Relaxed structures: amorphous W67Si33

A learned potential made each cell by melting and quenching, and DFT then relaxed it at 0 K.

A cell of the glass, with its volume free (33 Si and 67 W atoms), relaxed in r2SCAN:
100
Lattice="11.456 0 0 0 11.456 0 0 0 11.456" pbc="T T T"
W 8.82 7.701 0.007
W 1.388 4.731 0.208
W 10.522 3.263 0.398
W 3.914 4.166 0.503
W 2.034 9.151 0.501
W 6.476 3.153 0.711
W 1.792 2.105 0.873
W 3.385 6.642 1.137
Si 0.9 11.169 1.194
Si 7.657 5.408 1.293
Si 0.773 6.959 1.253
Si 3.388 11.258 1.27
W 4.737 9.045 1.503
W 10.397 9.805 1.556
W 8.441 0.943 1.799
W 10.162 5.459 1.765
W 7.577 9.844 2.033
W 5.719 0.342 2.12
W 6.517 7.407 2.362
Si 9.103 7.719 2.388
W 10.976 1.263 2.505
W 4.033 2.493 2.524
Si 9.213 3.282 2.612
Si 2.847 4.834 2.834
W 5.58 4.925 2.754
W 0.543 3.705 2.92
Si 1.886 8.037 2.936
Si 2.042 0.873 3.206
W 6.793 2.608 3.593
W 3.283 10.014 3.621
Si 9.468 10.709 3.63
W 11.102 7.092 3.654
W 8.235 5.562 3.813
W 0.534 10.152 3.792
W 3.935 7.025 3.87
W 5.793 9.419 4.151
Si 9.242 1.597 4.448
W 4.399 0.919 4.528
Si 10.451 4.674 4.504
W 7.258 0.027 4.667
Si 2.183 2.904 4.681
W 8.319 8.183 4.693
W 4.296 4.086 4.979
W 1.636 5.44 5.029
W 0.356 1.12 5.11
Si 6.643 4.539 5.397
W 6.101 6.892 5.452
W 1.722 8.039 5.519
Si 10.705 8.599 5.492
Si 4.145 8.665 5.924
W 2.042 10.64 6.102
W 9.776 10.666 6.111
W 8.645 3.432 6.159
W 6.026 2.227 6.293
W 0.12 3.43 6.405
W 10.502 6.262 6.426
Si 7.315 9.638 6.536
W 5.02 10.936 6.552
W 3.732 6.238 6.72
Si 10.044 1.509 6.781
W 3.036 1.782 6.774
Si 8.12 7.274 7.068
Si 2.192 4.293 7.358
W 7.794 0.674 7.592
Si 4.518 3.803 7.592
Si 1.281 6.634 7.658
W 0.167 9.085 7.776
W 6.429 5.379 8.021
W 0.75 0.747 8.098
Si 9.089 4.91 8.073
W 2.884 8.595 8.205
W 5.516 8.05 8.276
Si 3.051 11.128 8.312
W 4.993 1.288 8.732
Si 6.226 10.454 8.725
Si 9.961 11.31 8.672
W 8.493 9.311 8.811
W 9.903 2.59 8.91
W 7.237 2.879 8.901
W 10.157 7.201 8.914
W 0.232 4.733 9.036
W 3.467 5.72 9.401
W 2.914 3.013 9.501
Si 7.559 7.01 9.47
Si 5.332 3.904 9.948
Si 0.646 2.454 10.046
W 1.378 7.39 10.133
W 11.192 9.643 10.414
W 4.295 10.392 10.419
W 1.991 0.248 10.488
W 8.555 4.874 10.517
Si 3.954 7.989 10.506
W 6.819 0.392 10.81
W 6.528 8.953 10.937
Si 8.468 2.248 10.955
Si 10.771 6.035 10.961
W 10.615 0.707 11.103
W 5.742 6.265 11.131
Si 8.742 10.295 11.229
W 4.482 1.602 11.338

A cell of the glass, with its volume free (33 Si and 67 W atoms), relaxed in r2SCAN:
100
Lattice="11.4585 0 0 0 11.4585 0 0 0 11.4585" pbc="T T T"
W 0.755 6.758 0.264
W 8.455 9.767 0.395
W 7.222 7.221 0.502
Si 7.096 0.609 0.633
W 3.215 5.742 0.554
W 5.743 9.777 0.577
W 3.789 2.901 0.868
W 5.747 4.972 0.854
Si 2.894 0.498 1.069
W 8.787 2.57 1.087
W 9.722 7.359 1.305
W 0.466 1.557 1.395
Si 8.298 5.165 1.415
W 10.655 4.592 1.749
W 4.742 7.514 1.724
W 11.4 9.95 1.797
W 9.395 0.219 1.956
W 2.303 8.607 2.075
Si 6.252 2.786 2.15
W 5.031 0.611 2.37
W 1.645 4.183 2.446
Si 7.144 10.7 2.674
W 0.265 7.089 2.975
W 7.226 8.353 2.978
Si 4.391 9.736 2.984
W 4.482 4.594 3.118
Si 2.723 6.315 3.051
Si 3.096 2.261 3.244
Si 6.514 6.033 3.205
Si 10.088 2.385 3.332
Si 9.627 9.098 3.342
W 2.061 11.302 3.275
W 8.177 4.074 3.687
W 9.074 6.522 3.724
W 7.671 1.38 3.802
Si 0.743 9.407 4.224
W 0.845 2.063 4.352
W 4.589 7.516 4.398
W 10.551 11.37 4.417
W 11.062 4.586 4.486
Si 4.202 0.296 4.671
W 5.206 2.545 4.651
W 6.009 10.013 4.983
W 2.685 4.287 5.072
W 1.872 7.33 5.118
Si 10.815 7.058 5.424
Si 8.287 11.057 5.414
Si 6.947 7.535 5.463
W 3.019 9.739 5.491
W 5.788 5.287 5.711
Si 7.258 3.263 5.822
W 9.024 8.725 5.936
W 9.597 2.458 6.115
W 2.683 1.619 6.175
W 8.724 5.444 6.214
Si 0.642 0.153 6.385
Si 0.654 3.387 6.427
Si 3.4 5.882 6.756
W 0.158 9.129 6.793
W 6.991 1.082 6.893
W 4.687 3.329 7.122
W 0.873 5.925 7.081
W 4.902 7.925 7.055
Si 4.761 10.878 7.082
W 9.649 0.067 7.482
Si 2.535 8.359 7.529
W 7.025 9.859 7.526
W 10.043 6.92 7.947
W 7.366 7.053 7.987
W 10.38 4.099 8.131
W 7.283 3.986 8.183
W 2.51 10.884 8.213
W 0.23 1.731 8.347
W 2.135 3.873 8.317
Si 5.274 5.623 8.265
Si 3.416 1.72 8.63
Si 5.846 1.884 8.882
W 9.409 9.373 8.906
Si 0.173 10.725 9.025
W 8.822 2.078 9.172
W 2.814 6.378 9.259
W 0.918 8.27 9.305
W 4.606 9.704 9.412
Si 0.259 5.789 9.515
W 7.333 11.339 9.662
Si 7.001 8.812 9.914
W 4.327 3.988 9.999
Si 6.913 5.336 10.159
W 5.128 7.108 10.328
Si 9.091 7.426 10.297
W 1.754 1.532 10.51
W 9.426 4.997 10.473
W 4.556 0.566 10.66
Si 10.777 2.743 10.748
W 10.206 0.251 10.783
W 6.748 2.849 10.966
Si 10.807 9.022 11.046
W 1.371 4.152 11.115
Si 3.037 8.271 11.135
W 1.599 10.303 11.177

A cell of the glass, with its volume free (33 Si and 67 W atoms), relaxed in r2SCAN:
100
Lattice="11.4594 0 0 0 11.4594 0 0 0 11.4594" pbc="T T T"
W 3.179 0.781 0.341
W 10.108 2.472 0.368
Si 2.029 9.793 0.537
W 1.467 3.333 0.62
W 3.825 7.628 0.662
W 0.516 0.437 0.787
W 6.474 6.116 1.096
W 9.198 11.185 1.083
W 11.2 5.334 1.216
Si 2.354 5.609 1.16
Si 8.466 8.029 1.349
W 4.573 10.205 1.415
W 6.4 1.116 1.557
Si 8.734 4.827 1.634
Si 7.064 10.072 1.68
W 1.258 7.736 1.88
Si 3.579 3.599 1.96
Si 11.139 9.782 2.177
W 6.05 3.939 2.463
W 8.654 2.488 2.606
Si 11.217 3.09 2.564
Si 4.24 1.073 2.748
Si 10.593 0.76 2.848
W 5.964 8.048 2.791
W 2.099 10.733 2.843
W 3.933 6.066 3.032
Si 3.451 8.665 3.032
W 1.928 1.986 3.073
Si 10.666 6.923 3.237
Si 7.973 0.223 3.395
W 1.523 4.861 3.42
W 8.052 6.524 3.462
W 8.7 9.234 3.577
W 5.675 10.534 3.85
W 9.93 4.595 4.014
W 6.281 1.923 4.323
W 3.922 3.426 4.415
Si 7.533 4.082 4.444
Si 1.957 7.272 4.421
W 0.063 8.941 4.449
Si 5.876 6.009 4.712
Si 1.331 0.474 4.951
W 10.759 1.886 4.983
W 3.898 0.817 5.226
W 4.359 7.947 5.231
Si 9.956 10.87 5.173
W 2.593 9.835 5.36
Si 1.295 3.452 5.548
W 11.457 6.043 5.6
W 7.132 8.404 5.638
W 3.179 5.459 5.866
W 7.52 11.227 5.876
Si 9.659 7.931 5.98
W 8.278 5.796 6.183
Si 5.123 10.177 6.225
W 7.99 2.721 6.548
W 5.774 4.182 6.55
Si 5.743 1.538 6.876
W 10.361 3.956 6.935
W 1.065 7.982 6.93
W 0.269 10.848 6.934
W 3.33 2.812 7.104
Si 9.706 0.95 7.162
W 5.546 6.678 7.264
Si 2.484 0.439 7.355
W 9.041 9.802 7.619
W 0.631 2.137 7.783
W 1.426 4.848 7.808
Si 3.01 6.955 7.895
W 3.359 9.519 7.907
W 10.448 6.634 8.256
W 6.148 9.682 8.384
W 7.498 0.567 8.562
Si 4.08 4.844 8.601
W 8.3 4.878 8.635
W 7.786 7.665 8.629
Si 11.247 9.193 8.7
W 6.095 3.128 8.911
W 4.488 0.645 8.95
W 9.271 2.571 9.157
W 10.317 0.099 9.664
W 4.657 7.275 9.699
W 1.582 11.139 9.663
W 2.897 2.794 9.762
W 11.07 4.45 9.812
W 1.793 8.299 9.943
Si 6.512 5.738 10.027
Si 8.418 9.845 10.064
Si 0.507 1.989 10.225
W 2.037 5.696 10.184
W 4.013 9.833 10.392
Si 11.298 6.926 10.795
W 6.235 11.127 10.787
Si 8.071 1.321 10.96
W 8.902 6.317 10.999
Si 5.129 2.206 11.086
W 6.543 8.449 11.16
W 11.026 9.414 11.189
W 4.443 4.703 11.297
W 7.257 3.641 11.406

A cell of the glass, with its volume free (33 Si and 67 W atoms), relaxed in r2SCAN:
100
Lattice="11.4933 0 0 0 11.4933 0 0 0 11.4933" pbc="T T T"
W 6.047 1.148 0.078
W 8.299 6.439 0.145
W 7.237 3.627 0.459
W 5.417 5.531 0.459
W 1.232 1.171 0.585
Si 3.513 3.514 0.649
W 9.943 8.817 0.818
W 7.835 10.728 0.915
W 4.646 10.125 1.037
W 11.449 5.526 1.135
W 10.458 2.424 1.359
Si 4.352 7.687 1.414
Si 9.208 4.665 1.638
W 6.959 8.115 1.693
W 2.734 5.671 1.824
W 1.113 8.001 1.77
Si 2.342 10.43 2.031
W 3.81 1.365 2.092
Si 5.955 2.582 2.184
Si 7.156 5.595 2.438
W 1.622 3.34 2.589
Si 9.393 0.657 2.717
Si 6.176 0.047 2.797
W 9.326 7.117 2.801
Si 10.843 9.248 3.085
Si 1.549 0.783 3.299
Si 5.308 9.095 3.274
W 8.216 3.139 3.374
Si 4.009 3.927 3.373
W 4.97 6.334 3.416
W 8.373 9.934 3.446
W 10.818 4.397 3.486
Si 2.715 7.381 3.748
W 0.242 6.761 3.968
W 3.748 11.074 4.124
W 11.07 1.845 4.3
W 1.522 9.51 4.298
Si 6.252 4.468 4.381
W 5.602 2.036 4.597
W 7.145 7.874 4.709
W 8.729 5.584 4.822
W 8.13 0.992 4.876
W 10.522 10.911 4.93
W 2.819 2.395 5.012
Si 1.323 4.398 4.979
W 6.109 10.578 5.293
W 10.106 8.185 5.389
W 4.4 8.374 5.446
Si 9.744 3.358 5.586
Si 3.672 5.884 5.56
W 1.373 0.404 5.938
W 1.719 7.418 6.188
Si 4.435 0.77 6.371
W 7.334 3.514 6.396
W 11.097 5.523 6.432
W 5.974 5.978 6.374
W 8.399 10.266 6.452
Si 0.554 9.591 6.589
W 3.186 10.251 6.986
Si 6.808 0.935 7.146
W 9.365 1.413 7.218
W 2.402 4.517 7.217
W 8.45 6.677 7.157
W 0.362 2.627 7.26
W 4.941 3.137 7.468
Si 2.743 1.854 7.596
W 9.437 4.102 7.942
W 10.873 7.693 7.955
W 3.951 7.791 8.005
W 5.808 9.958 7.952
W 10.698 10.94 8.189
Si 6.418 7.456 8.289
Si 8.622 8.939 8.478
Si 1.835 6.519 8.619
W 1.554 9.008 8.83
W 4.932 0.887 9.041
W 0.221 4.717 9.135
W 7.508 2.51 9.159
W 4.343 5.525 9.215
W 1.587 0.287 9.281
W 7.016 5.163 9.292
W 8.067 11.428 9.26
Si 9.446 6.274 9.453
W 10.842 1.942 9.668
W 2.589 2.995 9.78
W 3.752 9.956 9.842
Si 10.655 9.226 9.972
Si 5.229 3.364 10.227
Si 6.145 10.335 10.448
W 0.244 7.119 10.594
W 5.675 7.777 10.582
W 9.509 4.072 10.684
Si 8.008 8.811 10.726
Si 2.247 5.265 10.866
W 2.988 7.601 10.862
Si 3.48 0.693 11.126
W 10.467 11.317 11.219
Si 8.601 1.527 11.289
Si 0.656 3.464 11.357
W 1.255 9.888 11.396

A cell of the glass, with its volume free (33 Si and 67 W atoms), relaxed in r2SCAN:
100
Lattice="11.4517 0 0 0 11.4517 0 0 0 11.4517" pbc="T T T"
W 5.595 6.425 0.145
W 1.625 0.655 0.33
W 8.685 1.951 0.268
W 11.058 9.49 0.271
Si 0.563 5.599 0.43
W 6.575 11.104 0.364
W 6.843 3.977 0.459
Si 9.109 10.903 0.53
W 4.334 1.802 0.868
Si 4.318 4.354 1.02
Si 8.556 5.715 1.114
W 2.974 6.431 1.246
W 8.301 8.16 1.154
W 2.315 9.231 1.379
Si 4.175 10.748 1.43
Si 6.733 1.841 1.737
W 5.161 8.352 1.912
W 0.105 7.54 1.953
Si 2.312 2.715 2.145
Si 11.414 11.224 2.126
Si 10.142 4.466 2.21
W 11.17 2.272 2.293
Si 7.601 10.183 2.44
W 8.926 0.815 2.74
W 6.604 5.949 2.72
W 2.389 0.34 2.995
W 0.865 5.092 3
W 5.105 3.189 3.085
W 5.618 0.131 3.159
W 8.085 3.445 3.217
W 9.895 9.338 3.19
Si 2.43 7.498 3.33
Si 3.183 4.726 3.489
W 9.263 6.397 3.555
W 1.052 9.542 3.779
W 6.877 8.563 4.037
W 4 9.607 4.064
W 4.59 6.618 4.297
W 1.71 2.596 4.579
W 11.169 0.582 4.66
Si 0.183 7.14 4.655
Si 3.946 1.16 4.864
W 10.723 3.663 4.878
Si 6.254 4.566 4.859
W 8.31 10.816 4.947
Si 8.983 1.791 5.102
W 6.378 1.969 5.127
Si 9.058 8.286 5.34
W 3.996 3.569 5.716
W 1.937 5.481 5.712
W 7.27 6.67 5.808
W 2.359 8.184 5.8
W 5.544 10.826 5.873
W 2.228 11.06 5.87
Si 9.886 5.959 6.041
W 8.316 3.949 6.118
Si 5.149 8.26 6.099
W 11.032 9.489 6.06
Si 0.675 3.755 6.939
Si 2.321 2.022 6.981
W 4.897 5.82 6.951
W 7.389 9.375 7.027
Si 0.143 0.278 7.188
W 7.456 1.074 7.264
W 9.982 2.132 7.511
W 5.971 3.398 7.481
W 0.237 7.196 7.583
Si 9.404 10.87 7.625
W 4.57 1.162 7.668
W 4.108 9.742 7.838
Si 7.403 5.471 7.923
Si 1.634 9.296 7.923
W 9.058 7.489 7.961
W 3.062 7.101 8.187
W 3.344 4.054 8.431
W 10.033 4.787 8.366
W 6.043 7.583 8.635
W 2.094 0.169 8.677
W 0.706 2.486 9.062
Si 10.922 9.011 9.116
W 6.253 10.587 9.059
W 7.995 3.358 9.243
W 1.081 5.262 9.189
Si 8.282 0.624 9.651
Si 5.662 4.706 9.673
W 10.752 0.002 9.801
W 8.577 9.357 9.843
W 5.984 1.824 10.002
Si 3.295 2.072 9.953
W 7.943 6.192 10.183
Si 3.416 5.769 10.329
Si 1.712 9.993 10.41
W 4.035 11.149 10.393
W 10.352 6.976 10.539
W 1.453 7.595 10.546
W 3.95 8.462 10.536
Si 6.455 8.68 10.935
W 10.012 4.232 11.036
Si 11.129 2.012 11.254
W 1.914 3.639 11.364

A cell of the glass, with its volume free (33 Si and 67 W atoms), relaxed in r2SCAN:
100
Lattice="11.496 0 0 0 11.496 0 0 0 11.496" pbc="T T T"
Si 0.779 4.366 0.129
W 3.237 4.786 0.139
W 1.428 11.012 0.075
W 5.963 4.629 0.261
Si 6.566 0.617 0.491
Si 7.209 6.839 0.613
Si 10.617 6.279 0.671
W 0.607 8.424 0.734
W 6.066 9.402 0.685
W 9.035 1.456 0.804
Si 11.47 2.025 0.789
Si 2.565 7.006 0.843
W 9.103 8.425 0.823
W 4.55 2.32 0.959
Si 8.901 4.077 1.067
W 4.888 7.047 1.612
W 3.269 9.587 1.88
Si 8.092 10.53 1.93
Si 2.891 0.624 1.995
W 6.914 2.561 2.069
W 2.039 3.147 2.285
W 0.938 5.754 2.325
Si 0.724 10.401 2.4
Si 4.441 4.333 2.546
W 7.012 5.164 2.631
W 5.426 11.402 2.583
Si 10.609 7.672 2.868
W 11.258 1.105 3.004
W 7.69 7.862 3.023
W 9.722 5.445 3.187
Si 2.85 6.991 3.289
Si 5.222 8.86 3.435
W 8.765 0.938 3.536
W 9.853 9.887 3.716
W 4.025 2.028 3.861
Si 8.374 3.462 3.926
Si 0.214 3.928 3.909
W 5.125 6.279 4.123
W 1.113 8.628 4.084
W 3.455 10.609 4.278
Si 6.431 1.373 4.445
W 2.778 4.685 4.612
W 6.947 10.358 4.631
W 5.781 3.759 4.945
Si 7.916 6.183 4.885
Si 0.338 10.923 4.921
W 1.469 1.854 4.987
Si 10.492 1.813 5.336
W 0.589 6.263 5.253
Si 8.662 8.486 5.42
W 3.3 7.788 5.617
W 6.178 7.993 5.749
W 9.904 4.635 5.776
Si 3.513 0.764 6.027
W 8.221 2.416 6.108
W 9.2 11.156 6.061
Si 0.992 3.938 6.377
W 10.786 8.989 6.562
W 2.046 10.061 6.604
Si 7.383 4.739 6.681
Si 6.75 0.374 6.841
W 5.034 5.585 6.8
W 4.924 10.056 6.798
W 3.594 3.121 6.852
W 2.465 5.673 7.277
W 11.421 0.147 7.353
W 8.723 6.745 7.494
Si 1.085 7.687 7.471
W 7.711 9.551 7.574
W 10.976 2.625 7.775
W 6.261 2.799 7.875
W 4.553 0.761 8.189
W 11.071 5.459 8.231
Si 6.122 7.611 8.158
W 3.547 8.023 8.263
Si 8.829 3.858 8.386
W 8.807 1.134 8.495
Si 9.869 10.099 8.714
W 1.985 1.157 8.789
Si 3.2 10.412 8.923
W 1.741 3.921 9.149
W 6.653 5.301 9.065
Si 4.012 5.292 9.222
W 0.928 9.575 9.266
W 5.663 9.885 9.474
Si 6.496 0.824 9.595
W 10.655 7.586 9.732
W 4.405 2.838 9.8
W 1.765 6.699 9.886
W 7.868 8.039 9.936
W 10.942 0.63 10.054
W 10.419 3.25 10.327
W 8.989 5.558 10.393
W 7.495 2.952 10.534
W 5.2 7.158 10.46
W 8.254 10.819 10.679
W 3.295 8.91 10.896
W 4.182 0.071 11.131
W 2.15 2.085 11.168
Si 10.586 9.988 11.154
